Relaxed structures from a DFT study of CH2CH adsorbed on Cu(111)

They can include metastable forms and reference structures, such as a clean host or a free molecule. Learned potentials proposed many of the starting structures, and made any amorphous part.

A slab (C2Cu64H3), relaxed in rev-vdW-DF2 with the first 32 atoms held:
69
Lattice="10.2041 0 0 -5.102 8.837 0 0 0 22.5" pbc="T T F"
Cu 1.276 0.736 6
Cu 3.826 0.736 6
Cu 6.378 0.736 6
Cu 8.929 0.736 6
Cu 0 2.946 6
Cu 2.551 2.946 6
Cu 5.102 2.946 6
Cu 7.653 2.946 6
Cu -1.276 5.155 6
Cu 1.275 5.155 6
Cu 3.826 5.155 6
Cu 6.378 5.155 6
Cu -2.551 7.364 6
Cu 0 7.364 6
Cu 2.551 7.364 6
Cu 5.102 7.364 6
Cu 0 0 8.083
Cu 2.551 0 8.083
Cu 5.102 0 8.083
Cu 7.653 0 8.083
Cu -1.276 2.209 8.083
Cu 1.275 2.209 8.083
Cu 3.826 2.209 8.083
Cu 6.378 2.209 8.083
Cu -2.551 4.418 8.083
Cu 0 4.418 8.083
Cu 2.551 4.418 8.083
Cu 5.102 4.418 8.083
Cu -3.827 6.628 8.083
Cu -1.276 6.628 8.083
Cu 1.276 6.628 8.083
Cu 3.826 6.628 8.083
Cu 2.518 1.495 10.14
Cu -1.301 3.699 10.147
Cu 1.248 3.698 10.137
Cu 3.789 3.699 10.142
Cu 6.343 3.697 10.14
Cu 5.064 5.901 10.136
Cu -3.857 8.122 10.136
Cu -1.306 8.118 10.144
Cu -0.054 1.481 10.181
Cu 5.082 1.48 10.159
Cu 7.634 1.481 10.165
Cu -2.583 5.906 10.151
Cu -0.027 5.906 10.15
Cu 2.512 5.933 10.184
Cu 1.25 8.115 10.153
Cu 3.783 8.123 10.173
Cu 5.106 7.351 12.147
Cu 1.255 0.759 12.196
Cu 3.779 0.756 12.203
Cu 6.32 0.767 12.213
Cu -0.029 2.984 12.206
Cu 2.514 2.967 12.211
Cu 5.056 2.97 12.202
Cu 7.61 3.002 12.182
Cu -1.319 5.172 12.219
Cu 1.226 5.16 12.208
Cu 3.788 5.168 12.205
Cu 6.337 5.17 12.213
Cu -2.589 7.383 12.211
Cu -0.078 7.361 12.187
Cu 8.922 0.8 12.316
Cu 2.473 7.353 12.324
C 2.588 8.691 13.778
H 6.827 0.427 14.194
H 4.628 8.302 14.429
C 8.847 0.11 14.491
H 8.876 0.861 15.289

A slab (C2Cu64H3), relaxed in rev-vdW-DF2 with the first 32 atoms held:
69
Lattice="10.2041 0 0 -5.102 8.837 0 0 0 22.5" pbc="T T F"
Cu 1.276 0.736 6
Cu 3.826 0.736 6
Cu 6.378 0.736 6
Cu 8.929 0.736 6
Cu 0 2.946 6
Cu 2.551 2.946 6
Cu 5.102 2.946 6
Cu 7.653 2.946 6
Cu -1.276 5.155 6
Cu 1.275 5.155 6
Cu 3.826 5.155 6
Cu 6.378 5.155 6
Cu -2.551 7.364 6
Cu 0 7.364 6
Cu 2.551 7.364 6
Cu 5.102 7.364 6
Cu 0 0 8.083
Cu 2.551 0 8.083
Cu 5.102 0 8.083
Cu 7.653 0 8.083
Cu -1.276 2.209 8.083
Cu 1.275 2.209 8.083
Cu 3.826 2.209 8.083
Cu 6.378 2.209 8.083
Cu -2.551 4.418 8.083
Cu 0 4.418 8.083
Cu 2.551 4.418 8.083
Cu 5.102 4.418 8.083
Cu -3.827 6.628 8.083
Cu -1.276 6.628 8.083
Cu 1.276 6.628 8.083
Cu 3.826 6.628 8.083
Cu 5.072 1.494 10.136
Cu 7.622 1.491 10.144
Cu 6.344 3.704 10.14
Cu -2.589 5.908 10.142
Cu -0.034 5.906 10.14
Cu 2.525 5.908 10.147
Cu 5.074 5.907 10.137
Cu -1.314 8.11 10.136
Cu -0.026 1.487 10.153
Cu 2.507 1.495 10.173
Cu -1.296 3.69 10.159
Cu 1.256 3.69 10.164
Cu 3.772 3.69 10.181
Cu -3.866 8.143 10.184
Cu 1.243 8.115 10.151
Cu 3.8 8.115 10.15
Cu 3.83 0.724 12.148
Cu 8.85 0.733 12.187
Cu 6.339 0.756 12.211
Cu -0.059 2.977 12.212
Cu 5.081 2.969 12.196
Cu 7.605 2.965 12.202
Cu -1.322 5.179 12.202
Cu 1.232 5.212 12.182
Cu 3.797 5.193 12.205
Cu 6.339 5.176 12.211
Cu -2.59 7.377 12.205
Cu -0.041 7.379 12.213
Cu 2.507 7.382 12.218
Cu 5.051 7.368 12.208
Cu 1.197 0.724 12.324
Cu 2.542 3.009 12.316
C 1.309 2.062 13.778
H 0.442 2.631 14.192
H 3.35 1.686 14.431
C 2.464 2.327 14.489
H 2.489 3.081 15.284

A slab (C2Cu64H3), relaxed in rev-vdW-DF2 with the first 32 atoms held:
69
Lattice="10.2041 0 0 -5.102 8.837 0 0 0 22.5" pbc="T T F"
Cu 1.276 0.736 6
Cu 3.826 0.736 6
Cu 6.378 0.736 6
Cu 8.929 0.736 6
Cu 0 2.946 6
Cu 2.551 2.946 6
Cu 5.102 2.946 6
Cu 7.653 2.946 6
Cu -1.276 5.155 6
Cu 1.275 5.155 6
Cu 3.826 5.155 6
Cu 6.378 5.155 6
Cu -2.551 7.364 6
Cu 0 7.364 6
Cu 2.551 7.364 6
Cu 5.102 7.364 6
Cu 0 0 8.083
Cu 2.551 0 8.083
Cu 5.102 0 8.083
Cu 7.653 0 8.083
Cu -1.276 2.209 8.083
Cu 1.275 2.209 8.083
Cu 3.826 2.209 8.083
Cu 6.378 2.209 8.083
Cu -2.551 4.418 8.083
Cu 0 4.418 8.083
Cu 2.551 4.418 8.083
Cu 5.102 4.418 8.083
Cu -3.827 6.628 8.083
Cu -1.276 6.628 8.083
Cu 1.276 6.628 8.083
Cu 3.826 6.628 8.083
Cu -0.028 1.493 10.144
Cu -1.307 3.703 10.137
Cu 1.241 3.703 10.132
Cu -2.58 5.908 10.141
Cu -0.036 5.913 10.138
Cu 2.52 5.908 10.139
Cu 5.075 5.913 10.149
Cu 3.799 8.118 10.15
Cu 2.544 1.479 10.167
Cu 5.065 1.5 10.165
Cu 7.612 1.49 10.156
Cu 3.813 3.692 10.165
Cu 6.33 3.695 10.179
Cu -3.853 8.121 10.153
Cu -1.311 8.132 10.168
Cu 1.239 8.125 10.151
Cu 1.237 0.756 12.205
Cu 6.356 0.758 12.205
Cu 8.899 0.758 12.206
Cu -0.04 2.969 12.207
Cu 2.464 2.991 12.153
Cu 7.652 2.983 12.189
Cu -1.316 5.177 12.208
Cu 1.236 5.18 12.201
Cu 3.789 5.199 12.194
Cu 6.345 5.202 12.208
Cu -0.035 7.345 12.19
Cu -2.597 7.379 12.204
Cu 2.517 7.385 12.203
Cu 5.063 7.394 12.219
Cu 3.795 0.714 12.329
Cu 5.093 3.012 12.315
C 4.873 1.493 13.798
H 5.792 1.031 14.224
H 3.51 3.074 14.415
C 4.505 2.621 14.504
H 5.124 3.019 15.316

A slab (C2Cu64H3), relaxed in rev-vdW-DF2 with the first 32 atoms held:
69
Lattice="10.2041 0 0 -5.102 8.837 0 0 0 22.5" pbc="T T F"
Cu 1.276 0.736 6
Cu 3.826 0.736 6
Cu 6.378 0.736 6
Cu 8.929 0.736 6
Cu 0 2.946 6
Cu 2.551 2.946 6
Cu 5.102 2.946 6
Cu 7.653 2.946 6
Cu -1.276 5.155 6
Cu 1.275 5.155 6
Cu 3.826 5.155 6
Cu 6.378 5.155 6
Cu -2.551 7.364 6
Cu 0 7.364 6
Cu 2.551 7.364 6
Cu 5.102 7.364 6
Cu 0 0 8.083
Cu 2.551 0 8.083
Cu 5.102 0 8.083
Cu 7.653 0 8.083
Cu -1.276 2.209 8.083
Cu 1.275 2.209 8.083
Cu 3.826 2.209 8.083
Cu 6.378 2.209 8.083
Cu -2.551 4.418 8.083
Cu 0 4.418 8.083
Cu 2.551 4.418 8.083
Cu 5.102 4.418 8.083
Cu -3.827 6.628 8.083
Cu -1.276 6.628 8.083
Cu 1.276 6.628 8.083
Cu 3.826 6.628 8.083
Cu -0.035 1.489 10.138
Cu 2.516 1.491 10.137
Cu 5.078 1.488 10.14
Cu 7.624 1.49 10.138
Cu 1.243 3.702 10.144
Cu 6.348 3.697 10.141
Cu -0.029 5.916 10.148
Cu 2.522 5.919 10.144
Cu 5.072 5.916 10.143
Cu 3.793 8.127 10.139
Cu -1.307 3.717 10.159
Cu 3.796 3.703 10.151
Cu -2.58 5.923 10.164
Cu -3.834 8.109 10.184
Cu -1.308 8.105 10.18
Cu 1.218 8.109 10.184
Cu 1.227 0.781 12.199
Cu 3.794 0.812 12.151
Cu 6.346 0.776 12.201
Cu 8.887 0.767 12.209
Cu -0.035 2.968 12.198
Cu 2.512 2.973 12.211
Cu 5.066 2.973 12.213
Cu 7.614 2.968 12.201
Cu -1.313 5.162 12.206
Cu 1.276 5.162 12.185
Cu 3.793 5.18 12.214
Cu 6.31 5.157 12.179
Cu 2.525 7.392 12.206
Cu 5.039 7.393 12.203
Cu -2.647 7.391 12.332
Cu 0.002 7.383 12.326
C -1.2 6.784 13.781
H -1.248 5.741 14.18
C -1.998 7.635 14.519
H -1.909 8.725 14.46
H -2.639 7.265 15.328
